Relaxed structures from a DFT study of the reaction NH2* + H2S → SH* + NH3 (surface group's replacement) on β-Si3N4(10-10) with 4.5 NH2 and 4.5 NH per nm²

They can include metastable forms and reference structures, such as a clean host or a free molecule. Learned potentials proposed many of the starting structures, and made any amorphous part.

A slab (H29N53SSi36), relaxed in r2SCAN+rVV10 with the first 48 atoms held:
119
Lattice="11.5584 0 0 -1.5723 11.451 0 0 0 22.5" pbc="T T F"
H 10.956 0.417 6
H 8.768 2.326 6
H 6.58 4.234 6
H 4.391 6.142 6
H 2.203 8.051 6
H 0.014 9.96 6
H 4.838 0.961 7.159
H 2.649 2.87 7.159
H 0.461 4.778 7.159
H 9.831 6.686 7.159
H 7.642 8.595 7.159
H 5.454 10.504 7.159
Si 10.872 0.317 7.477
Si 8.683 2.225 7.477
Si 6.495 4.134 7.477
Si 4.306 6.042 7.477
Si 2.118 7.951 7.477
Si -0.071 9.859 7.477
N 5.232 0.477 7.956
N 9.247 0.663 7.975
N 3.044 2.386 7.956
N 7.058 2.571 7.975
N 0.855 4.294 7.956
N 4.87 4.48 7.975
N 10.225 6.203 7.956
N 2.681 6.388 7.975
N 8.037 8.111 7.956
N 0.493 8.297 7.975
N 5.848 10.02 7.956
N 9.863 10.205 7.975
N 0.355 1.511 8.179
N 9.725 3.42 8.179
N 7.536 5.328 8.179
N 5.348 7.237 8.179
N 3.159 9.145 8.179
N 0.971 11.054 8.179
Si 1.998 1.186 8.629
Si -0.19 3.095 8.629
Si 9.18 5.004 8.629
Si 6.991 6.912 8.629
Si 4.802 8.82 8.629
Si 2.614 10.729 8.629
Si 6.138 1.516 8.997
Si 3.95 3.425 8.997
Si 1.761 5.333 8.997
Si -0.427 7.242 8.997
Si 8.943 9.15 8.997
Si 6.754 11.059 8.997
N 7.247 0.596 9.946
N 5.059 2.505 9.946
N 2.874 4.416 9.947
N 0.687 6.324 9.942
N 10.057 8.237 9.944
N 7.871 10.145 9.949
N 2.121 1.26 10.36
N -0.059 3.186 10.353
N 9.315 5.099 10.352
N 7.125 7.003 10.354
N 4.924 8.902 10.36
N 2.732 10.801 10.363
Si 3.238 0.343 11.316
Si 1.046 2.253 11.305
Si 10.421 4.166 11.301
Si 8.238 6.077 11.303
Si 6.053 7.987 11.306
Si 3.857 9.89 11.314
Si 7.368 0.724 11.674
Si 5.18 2.632 11.673
Si 2.994 4.533 11.675
Si 0.805 6.435 11.663
Si 10.168 8.37 11.67
Si 8 10.274 11.68
N 6.812 2.299 12.144
N 0.25 8.013 12.124
N 8.998 0.392 12.152
N 4.627 4.208 12.151
N 2.436 6.112 12.15
N 9.639 9.944 12.166
N 0.135 1.22 12.343
N 4.137 1.421 12.3
N 9.516 3.125 12.341
N 1.947 3.327 12.304
N 7.34 5.03 12.348
N -0.238 5.234 12.31
N 9.138 7.149 12.306
N 6.956 9.056 12.305
N 4.757 10.96 12.308
N 5.156 6.939 12.354
N 2.959 8.843 12.388
N 0.774 10.748 12.391
Si 10.076 1.56 12.835
Si 7.896 3.459 12.833
Si 5.718 5.365 12.838
Si 3.53 7.257 12.841
Si 1.318 9.173 12.795
Si -0.855 11.134 12.895
H 0.155 4.762 13.115
H 9.513 6.695 13.129
H 7.32 8.606 13.135
H 4.422 1.033 13.189
H 2.27 2.897 13.162
H 5.106 10.529 13.154
N 10.016 1.358 14.546
N 7.847 3.21 14.542
N 5.703 5.103 14.546
N 3.546 6.961 14.54
N -0.859 11.198 14.598
H 9.099 1.588 14.916
H 6.938 3.455 14.924
S 1.014 8.733 14.915
H 4.808 5.354 14.951
H 6.431 5.599 15.047
H 2.651 7.059 14.999
H 9.793 11.433 14.987
H 10.709 1.898 15.052
H 8.555 3.72 15.058
H 4.229 7.503 15.055
H -0.441 10.42 15.085
H 1.941 9.58 15.398
